Relaxed structures: Fm-3m Au(100) on Fm-3m SnTe(100)

5 cells of Au(100) on 2 of SnTe(100), with [031] along [001]; the film is strained by −2.5% and −2.5% in the plane and +3.9% along its normal. The learned potential PET-MAD placed the film on the substrate, for up to three pairs of terminations. DFT then relaxed up to 6 Å on each side of the interface, with the rest of the substrate held and the rest of the film rigid, and the same atoms of each slab alone.

The interface (Au30Sn14Te14), relaxed in r2SCAN+rVV10:
58
Lattice="4.4811 4.4811 0 -4.4811 4.4811 0 0 0 46.08" pbc="T T F"
Te 2.231 2.232 6.862
Te 2.231 6.713 6.862
Sn 0 0.02 6.966
Sn 0 4.501 6.966
Sn 2.232 2.244 9.884
Te -0.016 4.472 9.949
Te 4.465 4.472 9.949
Sn 2.232 6.725 9.884
Sn 0 0 13.183
Te -2.241 2.241 13.183
Te 2.24 2.24 13.183
Sn 0 4.481 13.183
Te 0 0 16.352
Sn -2.24 2.24 16.352
Sn 2.24 2.24 16.352
Te 0 4.481 16.352
Sn 0 0 19.52
Te -2.241 2.241 19.52
Te 2.24 2.24 19.52
Sn 0 4.481 19.52
Te 0.008 4.466 22.598
Te -0.018 8.939 22.622
Sn -2.219 2.324 22.68
Sn -2.219 6.677 22.709
Te -2.238 2.295 25.753
Te -2.255 6.651 25.783
Sn -0.07 0.156 25.969
Sn 0.046 4.524 26.12
Au 0.522 2.153 28.51
Au -2.168 3.023 28.49
Au -1.276 5.748 28.477
Au 1.395 4.823 28.581
Au -0.385 8.448 28.595
Au -0.41 3.941 30.644
Au 2.304 3.041 30.685
Au -3.062 4.84 30.661
Au 3.191 5.744 30.687
Au 0.502 6.643 30.679
Au 0.505 2.155 32.783
Au -2.185 3.05 32.794
Au 1.393 4.839 32.789
Au -1.286 5.735 32.794
Au -0.391 8.432 32.81
Au 2.295 3.049 34.921
Au -0.393 3.946 34.921
Au -3.082 4.842 34.921
Au 3.192 5.738 34.921
Au 0.503 6.634 34.921
Au 0.5 2.147 37.071
Au -2.189 3.043 37.071
Au 1.396 4.836 37.071
Au -1.293 5.732 37.071
Au -0.396 8.42 37.071
Au 2.294 3.043 39.214
Au -0.394 3.94 39.214
Au -3.083 4.836 39.214
Au 3.19 5.732 39.214
Au 0.502 6.628 39.214

The strained slab of Fm-3m Au(100) alone (Au30), relaxed in r2SCAN+rVV10:
30
Lattice="4.4811 4.4811 0 -4.4811 4.4811 0 0 0 24" pbc="T T F"
Au 0.504 2.155 6.731
Au -2.185 3.051 6.731
Au 1.4 4.843 6.731
Au -1.289 5.74 6.731
Au -0.393 8.428 6.731
Au 2.294 3.051 8.832
Au -0.394 3.947 8.832
Au -3.083 4.843 8.832
Au 3.191 5.74 8.832
Au 0.502 6.636 8.832
Au 0.5 2.156 10.951
Au -2.189 3.052 10.951
Au 1.396 4.844 10.951
Au -1.292 5.741 10.951
Au -0.396 8.429 10.951
Au 2.291 3.052 13.065
Au -0.398 3.948 13.065
Au -3.086 4.845 13.065
Au 3.187 5.741 13.065
Au 0.499 6.637 13.065
Au 0.496 2.15 15.215
Au -2.193 3.046 15.215
Au 1.392 4.838 15.215
Au -1.297 5.735 15.215
Au -0.401 8.423 15.215
Au 2.29 3.046 17.358
Au -0.399 3.942 17.358
Au -3.087 4.839 17.358
Au 3.186 5.735 17.358
Au 0.498 6.631 17.358
